Relaxed structures from a DFT study of Al(acac)(CH3)2 adsorbed on Al-terminated RuAl(100)

They can include metastable forms and reference structures, such as a clean host or a free molecule. Learned potentials proposed many of the starting structures, and made any amorphous part.

A slab (Al73C7H13O2Ru54), relaxed in rev-vdW-DF2 with the first 72 atoms held:
149
Lattice="12.6974 0 0 0 12.6974 0 0 0 27.5" pbc="T T F"
Al 0 0 6
Al 4.233 0 6
Al 8.465 0 6
Al 2.116 2.116 6
Al 6.349 2.116 6
Al 10.581 2.116 6
Al 0 4.233 6
Al 4.233 4.233 6
Al 8.465 4.233 6
Al 2.116 6.349 6
Al 6.349 6.349 6
Al 10.581 6.349 6
Al 0 8.465 6
Al 4.233 8.465 6
Al 8.465 8.465 6
Al 2.116 10.581 6
Al 6.349 10.581 6
Al 10.581 10.581 6
Ru 2.116 0 7.496
Ru 6.349 0 7.496
Ru 10.581 0 7.496
Ru 0 2.116 7.496
Ru 4.233 2.116 7.496
Ru 8.465 2.116 7.496
Ru 2.116 4.233 7.496
Ru 6.349 4.233 7.496
Ru 10.581 4.233 7.496
Ru 0 6.349 7.496
Ru 4.233 6.349 7.496
Ru 8.465 6.349 7.496
Ru 2.116 8.465 7.496
Ru 6.349 8.465 7.496
Ru 10.581 8.465 7.496
Ru 0 10.581 7.496
Ru 4.233 10.581 7.496
Ru 8.465 10.581 7.496
Al 0 0 8.993
Al 4.233 0 8.993
Al 8.465 0 8.993
Al 2.116 2.116 8.993
Al 6.349 2.116 8.993
Al 10.581 2.116 8.993
Al 0 4.233 8.993
Al 4.233 4.233 8.993
Al 8.465 4.233 8.993
Al 2.116 6.349 8.993
Al 6.349 6.349 8.993
Al 10.581 6.349 8.993
Al 0 8.465 8.993
Al 4.233 8.465 8.993
Al 8.465 8.465 8.993
Al 2.116 10.581 8.993
Al 6.349 10.581 8.993
Al 10.581 10.581 8.993
Ru 2.116 0 10.489
Ru 6.349 0 10.489
Ru 10.581 0 10.489
Ru 0 2.116 10.489
Ru 4.233 2.116 10.489
Ru 8.465 2.116 10.489
Ru 2.116 4.233 10.489
Ru 6.349 4.233 10.489
Ru 10.581 4.233 10.489
Ru 0 6.349 10.489
Ru 4.233 6.349 10.489
Ru 8.465 6.349 10.489
Ru 2.116 8.465 10.489
Ru 6.349 8.465 10.489
Ru 10.581 8.465 10.489
Ru 0 10.581 10.489
Ru 4.233 10.581 10.489
Ru 8.465 10.581 10.489
Al 8.46 0.007 11.962
Al 12.695 -0.001 11.952
Al 2.114 2.12 11.956
Al 6.353 2.103 11.961
Al 10.575 2.122 11.961
Al -0.001 4.233 11.967
Al 4.208 4.235 11.961
Al 8.476 4.226 11.967
Al 2.13 6.342 11.964
Al 10.587 6.344 11.954
Al 6.345 6.371 11.961
Al 0.002 8.465 11.95
Al 4.239 8.452 11.964
Al 8.46 8.471 11.956
Al 2.117 10.58 11.951
Al 6.349 10.579 11.967
Al 10.582 10.584 11.952
Al 4.236 12.695 11.956
Ru 6.328 4.249 13.435
Ru 10.579 0.003 13.525
Ru 4.237 2.13 13.517
Ru 8.448 2.139 13.549
Ru 12.692 2.114 13.527
Ru 8.457 6.343 13.495
Ru 0.005 6.351 13.526
Ru 2.119 8.463 13.516
Ru 10.588 8.471 13.519
Ru 0.001 10.582 13.534
Ru 4.232 10.573 13.53
Ru 8.468 10.586 13.531
Ru 2.111 12.692 13.52
Ru 6.346 0.014 13.552
Ru 2.135 4.229 13.559
Ru 10.558 4.236 13.558
Ru 4.272 6.312 13.574
Ru 6.352 8.443 13.563
Al 4.226 0.01 14.755
Al 8.461 0.021 14.777
Al 12.695 0.003 14.777
Al 2.124 2.11 14.765
Al 10.563 2.122 14.78
Al 6.332 2.183 14.833
Al 12.696 4.234 14.771
Al 2.138 6.348 14.763
Al 10.565 6.355 14.757
Al 4.232 8.44 14.771
Al 8.473 8.447 14.763
Al 0.009 8.462 14.775
Al 2.119 10.573 14.777
Al 6.349 10.576 14.774
Al 10.58 10.584 14.777
Al 4.271 4.2 14.936
Al 8.389 4.262 14.893
Al 6.405 6.3 14.929
O 4.678 4.038 16.824
O 6.66 5.819 16.765
C 7.619 4.697 16.894
C 5.672 3.038 17.074
H 4.256 1.417 17.246
C 6.99 3.441 17.235
H 2.92 6.839 17.348
H 4.303 7.954 17.271
H 9.287 5.992 17.363
H 7.669 2.675 17.623
C 5.116 1.84 17.792
C 8.762 5.124 17.799
Al 5.174 5.548 17.849
C 3.903 7.065 17.797
H 5.876 1.054 17.912
H 9.495 4.31 17.916
H 4.756 2.14 18.792
H 8.4 5.418 18.799
H 3.703 7.393 18.832
C 5.615 5.014 19.695
H 6.331 4.189 19.821
H 4.692 4.728 20.229
H 6.023 5.881 20.244

A slab (Al73C7H13O2Ru54), relaxed in rev-vdW-DF2 with the first 72 atoms held:
149
Lattice="12.6974 0 0 0 12.6974 0 0 0 27.5" pbc="T T F"
Al 0 0 6
Al 4.233 0 6
Al 8.465 0 6
Al 2.116 2.116 6
Al 6.349 2.116 6
Al 10.581 2.116 6
Al 0 4.233 6
Al 4.233 4.233 6
Al 8.465 4.233 6
Al 2.116 6.349 6
Al 6.349 6.349 6
Al 10.581 6.349 6
Al 0 8.465 6
Al 4.233 8.465 6
Al 8.465 8.465 6
Al 2.116 10.581 6
Al 6.349 10.581 6
Al 10.581 10.581 6
Ru 2.116 0 7.496
Ru 6.349 0 7.496
Ru 10.581 0 7.496
Ru 0 2.116 7.496
Ru 4.233 2.116 7.496
Ru 8.465 2.116 7.496
Ru 2.116 4.233 7.496
Ru 6.349 4.233 7.496
Ru 10.581 4.233 7.496
Ru 0 6.349 7.496
Ru 4.233 6.349 7.496
Ru 8.465 6.349 7.496
Ru 2.116 8.465 7.496
Ru 6.349 8.465 7.496
Ru 10.581 8.465 7.496
Ru 0 10.581 7.496
Ru 4.233 10.581 7.496
Ru 8.465 10.581 7.496
Al 0 0 8.993
Al 4.233 0 8.993
Al 8.465 0 8.993
Al 2.116 2.116 8.993
Al 6.349 2.116 8.993
Al 10.581 2.116 8.993
Al 0 4.233 8.993
Al 4.233 4.233 8.993
Al 8.465 4.233 8.993
Al 2.116 6.349 8.993
Al 6.349 6.349 8.993
Al 10.581 6.349 8.993
Al 0 8.465 8.993
Al 4.233 8.465 8.993
Al 8.465 8.465 8.993
Al 2.116 10.581 8.993
Al 6.349 10.581 8.993
Al 10.581 10.581 8.993
Ru 2.116 0 10.489
Ru 6.349 0 10.489
Ru 10.581 0 10.489
Ru 0 2.116 10.489
Ru 4.233 2.116 10.489
Ru 8.465 2.116 10.489
Ru 2.116 4.233 10.489
Ru 6.349 4.233 10.489
Ru 10.581 4.233 10.489
Ru 0 6.349 10.489
Ru 4.233 6.349 10.489
Ru 8.465 6.349 10.489
Ru 2.116 8.465 10.489
Ru 6.349 8.465 10.489
Ru 10.581 8.465 10.489
Ru 0 10.581 10.489
Ru 4.233 10.581 10.489
Ru 8.465 10.581 10.489
Al 8.458 0.013 11.964
Al 12.696 0 11.95
Al 2.111 2.121 11.954
Al 6.352 2.093 11.961
Al 10.568 2.123 11.964
Al 0 4.233 11.967
Al 4.22 4.238 11.965
Al 8.489 4.229 11.961
Al 2.123 6.343 11.962
Al 10.586 6.345 11.956
Al 6.343 6.362 11.964
Al 0.003 8.465 11.952
Al 4.238 8.457 11.963
Al 8.461 8.469 11.955
Al 2.116 10.578 11.952
Al 6.349 10.582 11.967
Al 10.581 10.583 11.951
Al 4.237 12.692 11.956
Ru 6.367 4.215 13.435
Ru 10.579 0.003 13.515
Ru 4.242 2.121 13.501
Ru 12.691 2.115 13.528
Ru 8.46 6.338 13.506
Ru 0.006 6.351 13.529
Ru 2.119 8.462 13.525
Ru 10.588 8.472 13.52
Ru 0 10.581 13.534
Ru 4.23 10.576 13.53
Ru 8.466 10.588 13.529
Ru 2.11 12.691 13.52
Ru 6.345 0.021 13.562
Ru 8.426 2.155 13.573
Ru 2.137 4.229 13.556
Ru 10.561 4.236 13.56
Ru 4.253 6.326 13.552
Ru 6.352 8.447 13.555
Al 4.225 0.014 14.764
Al 8.465 0.024 14.767
Al 12.688 0.003 14.776
Al 2.13 2.109 14.756
Al 10.558 2.116 14.765
Al 0 4.232 14.772
Al 2.136 6.344 14.779
Al 10.57 6.356 14.764
Al 4.237 8.444 14.778
Al 0.003 8.463 14.777
Al 8.472 8.454 14.754
Al 2.118 10.578 14.777
Al 6.349 10.583 14.773
Al 10.578 10.59 14.776
Al 6.301 2.162 14.93
Al 4.307 4.204 14.875
Al 8.423 4.276 14.931
Al 6.373 6.277 14.857
O 6.072 2.624 16.779
O 7.981 4.488 16.794
C 5.091 3.702 16.937
C 6.935 5.476 16.984
C 5.642 4.981 17.231
H 8.603 0.632 17.316
H 9.888 1.859 17.339
H 3.438 2.356 17.305
H 8.306 7.124 17.265
H 4.928 5.716 17.618
C 8.934 1.564 17.812
Al 7.562 2.99 17.848
C 3.925 3.226 17.778
C 7.439 6.663 17.768
H 3.17 4.018 17.894
H 6.657 7.429 17.88
H 4.266 2.914 18.781
H 7.769 6.347 18.773
H 9.18 1.285 18.852
C 7.072 3.507 19.687
H 6.317 4.299 19.805
H 6.699 2.623 20.232
H 7.974 3.838 20.23

A slab (Al73C7H13O2Ru54), relaxed in rev-vdW-DF2 with the first 72 atoms held:
149
Lattice="12.6974 0 0 0 12.6974 0 0 0 27.5" pbc="T T F"
Al 0 0 6
Al 4.233 0 6
Al 8.465 0 6
Al 2.116 2.116 6
Al 6.349 2.116 6
Al 10.581 2.116 6
Al 0 4.233 6
Al 4.233 4.233 6
Al 8.465 4.233 6
Al 2.116 6.349 6
Al 6.349 6.349 6
Al 10.581 6.349 6
Al 0 8.465 6
Al 4.233 8.465 6
Al 8.465 8.465 6
Al 2.116 10.581 6
Al 6.349 10.581 6
Al 10.581 10.581 6
Ru 2.116 0 7.496
Ru 6.349 0 7.496
Ru 10.581 0 7.496
Ru 0 2.116 7.496
Ru 4.233 2.116 7.496
Ru 8.465 2.116 7.496
Ru 2.116 4.233 7.496
Ru 6.349 4.233 7.496
Ru 10.581 4.233 7.496
Ru 0 6.349 7.496
Ru 4.233 6.349 7.496
Ru 8.465 6.349 7.496
Ru 2.116 8.465 7.496
Ru 6.349 8.465 7.496
Ru 10.581 8.465 7.496
Ru 0 10.581 7.496
Ru 4.233 10.581 7.496
Ru 8.465 10.581 7.496
Al 0 0 8.993
Al 4.233 0 8.993
Al 8.465 0 8.993
Al 2.116 2.116 8.993
Al 6.349 2.116 8.993
Al 10.581 2.116 8.993
Al 0 4.233 8.993
Al 4.233 4.233 8.993
Al 8.465 4.233 8.993
Al 2.116 6.349 8.993
Al 6.349 6.349 8.993
Al 10.581 6.349 8.993
Al 0 8.465 8.993
Al 4.233 8.465 8.993
Al 8.465 8.465 8.993
Al 2.116 10.581 8.993
Al 6.349 10.581 8.993
Al 10.581 10.581 8.993
Ru 2.116 0 10.489
Ru 6.349 0 10.489
Ru 10.581 0 10.489
Ru 0 2.116 10.489
Ru 4.233 2.116 10.489
Ru 8.465 2.116 10.489
Ru 2.116 4.233 10.489
Ru 6.349 4.233 10.489
Ru 10.581 4.233 10.489
Ru 0 6.349 10.489
Ru 4.233 6.349 10.489
Ru 8.465 6.349 10.489
Ru 2.116 8.465 10.489
Ru 6.349 8.465 10.489
Ru 10.581 8.465 10.489
Ru 0 10.581 10.489
Ru 4.233 10.581 10.489
Ru 8.465 10.581 10.489
Al 12.696 -0.001 11.942
Al 2.114 2.117 11.945
Al 2.115 6.35 11.949
Al -0.001 8.46 11.95
Al 4.234 8.466 11.95
Al 2.119 10.576 11.946
Al 8.451 0.002 11.975
Al 6.348 2.111 11.97
Al 10.584 2.12 11.971
Al 4.241 4.236 11.951
Al 8.462 4.246 11.973
Al 12.682 4.235 11.957
Al 6.357 6.346 11.962
Al 10.572 6.338 11.966
Al 8.464 8.474 11.976
Al 6.361 10.588 11.969
Al 10.568 10.569 11.955
Al 4.253 12.694 11.955
Ru 0.002 2.115 13.512
Ru 4.226 2.117 13.501
Ru 8.472 2.137 13.497
Ru 2.11 4.235 13.518
Ru -0.001 6.348 13.523
Ru 4.23 6.358 13.515
Ru 2.117 8.462 13.533
Ru 6.348 8.47 13.534
Ru 10.581 8.462 13.53
Ru 0.003 10.571 13.51
Ru 4.237 10.574 13.516
Ru 2.12 12.69 13.507
Ru 10.555 12.692 13.481
Ru 6.389 0.013 13.59
Ru 6.364 4.221 13.553
Ru 10.547 4.198 13.564
Ru 8.462 6.326 13.568
Ru 8.465 10.633 13.599
Al 4.234 4.238 14.742
Al 4.238 12.692 14.738
Al 12.682 12.693 14.717
Al 2.114 2.111 14.758
Al 6.338 2.12 14.838
Al 12.674 4.221 14.762
Al 2.116 6.345 14.773
Al 6.341 6.34 14.779
Al 10.585 6.326 14.767
Al 4.233 8.465 14.781
Al 8.467 8.471 14.772
Al 12.694 8.463 14.778
Al 2.118 10.583 14.766
Al 6.341 10.591 14.802
Al 10.595 10.599 14.766
Al 10.63 2.052 14.911
Al 8.52 0.152 15.007
Al 8.445 4.184 14.966
H 5.01 2.048 16.508
O 8.846 0.989 16.797
C 10.269 1.523 16.895
O 8.403 3.806 16.875
H 11 12.183 17.066
C 5.788 1.993 17.287
C 9.649 3.927 17.535
H 9.778 6.067 17.474
C 11.081 0.45 17.594
H 12.148 0.73 17.628
Al 7.755 2.197 17.619
C 10.43 2.829 17.595
H 5.613 1.021 17.784
H 5.485 2.79 17.996
H 11.361 2.925 18.162
C 9.874 5.236 18.2
H 10.738 0.289 18.632
H 10.87 5.283 18.658
H 9.114 5.419 18.979
C 7.908 2.186 19.579
H 8.871 1.785 19.928
H 7.113 1.579 20.044
H 7.815 3.202 20

A slab (Al73C7H13O2Ru54), relaxed in rev-vdW-DF2 with the first 72 atoms held:
149
Lattice="12.6974 0 0 0 12.6974 0 0 0 27.5" pbc="T T F"
Al 0 0 6
Al 4.233 0 6
Al 8.465 0 6
Al 2.116 2.116 6
Al 6.349 2.116 6
Al 10.581 2.116 6
Al 0 4.233 6
Al 4.233 4.233 6
Al 8.465 4.233 6
Al 2.116 6.349 6
Al 6.349 6.349 6
Al 10.581 6.349 6
Al 0 8.465 6
Al 4.233 8.465 6
Al 8.465 8.465 6
Al 2.116 10.581 6
Al 6.349 10.581 6
Al 10.581 10.581 6
Ru 2.116 0 7.496
Ru 6.349 0 7.496
Ru 10.581 0 7.496
Ru 0 2.116 7.496
Ru 4.233 2.116 7.496
Ru 8.465 2.116 7.496
Ru 2.116 4.233 7.496
Ru 6.349 4.233 7.496
Ru 10.581 4.233 7.496
Ru 0 6.349 7.496
Ru 4.233 6.349 7.496
Ru 8.465 6.349 7.496
Ru 2.116 8.465 7.496
Ru 6.349 8.465 7.496
Ru 10.581 8.465 7.496
Ru 0 10.581 7.496
Ru 4.233 10.581 7.496
Ru 8.465 10.581 7.496
Al 0 0 8.993
Al 4.233 0 8.993
Al 8.465 0 8.993
Al 2.116 2.116 8.993
Al 6.349 2.116 8.993
Al 10.581 2.116 8.993
Al 0 4.233 8.993
Al 4.233 4.233 8.993
Al 8.465 4.233 8.993
Al 2.116 6.349 8.993
Al 6.349 6.349 8.993
Al 10.581 6.349 8.993
Al 0 8.465 8.993
Al 4.233 8.465 8.993
Al 8.465 8.465 8.993
Al 2.116 10.581 8.993
Al 6.349 10.581 8.993
Al 10.581 10.581 8.993
Ru 2.116 0 10.489
Ru 6.349 0 10.489
Ru 10.581 0 10.489
Ru 0 2.116 10.489
Ru 4.233 2.116 10.489
Ru 8.465 2.116 10.489
Ru 2.116 4.233 10.489
Ru 6.349 4.233 10.489
Ru 10.581 4.233 10.489
Ru 0 6.349 10.489
Ru 4.233 6.349 10.489
Ru 8.465 6.349 10.489
Ru 2.116 8.465 10.489
Ru 6.349 8.465 10.489
Ru 10.581 8.465 10.489
Ru 0 10.581 10.489
Ru 4.233 10.581 10.489
Ru 8.465 10.581 10.489
Al 8.46 0.007 11.962
Al 12.695 -0.001 11.952
Al 2.114 2.12 11.957
Al 6.353 2.103 11.961
Al 10.575 2.122 11.961
Al -0.001 4.233 11.967
Al 4.208 4.235 11.962
Al 8.476 4.226 11.967
Al 2.13 6.342 11.964
Al 10.587 6.344 11.954
Al 6.345 6.371 11.961
Al 0.002 8.465 11.95
Al 4.239 8.452 11.964
Al 8.46 8.471 11.956
Al 2.117 10.58 11.951
Al 6.349 10.579 11.967
Al 10.582 10.584 11.952
Al 4.236 12.696 11.956
Ru 6.328 4.249 13.436
Ru 10.579 0.003 13.525
Ru 4.237 2.131 13.518
Ru 8.449 2.139 13.549
Ru 12.692 2.114 13.527
Ru 8.457 6.343 13.495
Ru 0.005 6.351 13.526
Ru 2.119 8.463 13.516
Ru 10.588 8.471 13.519
Ru 0.001 10.582 13.534
Ru 4.232 10.573 13.531
Ru 8.468 10.585 13.531
Ru 2.111 12.691 13.52
Ru 6.346 0.014 13.552
Ru 2.135 4.229 13.559
Ru 10.558 4.236 13.558
Ru 4.272 6.312 13.574
Ru 6.352 8.442 13.563
Al 4.226 0.01 14.755
Al 8.461 0.021 14.777
Al 12.695 0.003 14.777
Al 2.124 2.11 14.765
Al 10.563 2.121 14.78
Al 6.333 2.183 14.832
Al 12.696 4.234 14.771
Al 2.138 6.348 14.763
Al 10.565 6.355 14.757
Al 4.232 8.44 14.771
Al 8.473 8.447 14.763
Al 0.009 8.462 14.775
Al 2.119 10.573 14.777
Al 6.349 10.576 14.774
Al 10.58 10.584 14.777
Al 4.271 4.201 14.937
Al 8.389 4.262 14.893
Al 6.406 6.3 14.929
O 4.678 4.039 16.825
O 6.662 5.819 16.765
C 7.62 4.695 16.893
C 5.67 3.039 17.077
H 4.253 1.419 17.248
C 6.988 3.44 17.235
H 2.924 6.845 17.349
H 4.31 7.956 17.271
H 9.289 5.989 17.366
H 7.667 2.673 17.624
C 5.113 1.841 17.794
C 8.762 5.121 17.8
Al 5.176 5.549 17.85
C 3.908 7.069 17.797
H 5.872 1.056 17.916
H 9.493 4.307 17.918
H 4.752 2.142 18.794
H 8.399 5.415 18.8
H 3.71 7.397 18.833
C 5.615 5.014 19.696
H 6.326 4.185 19.823
H 4.691 4.734 20.231
H 6.028 5.88 20.244
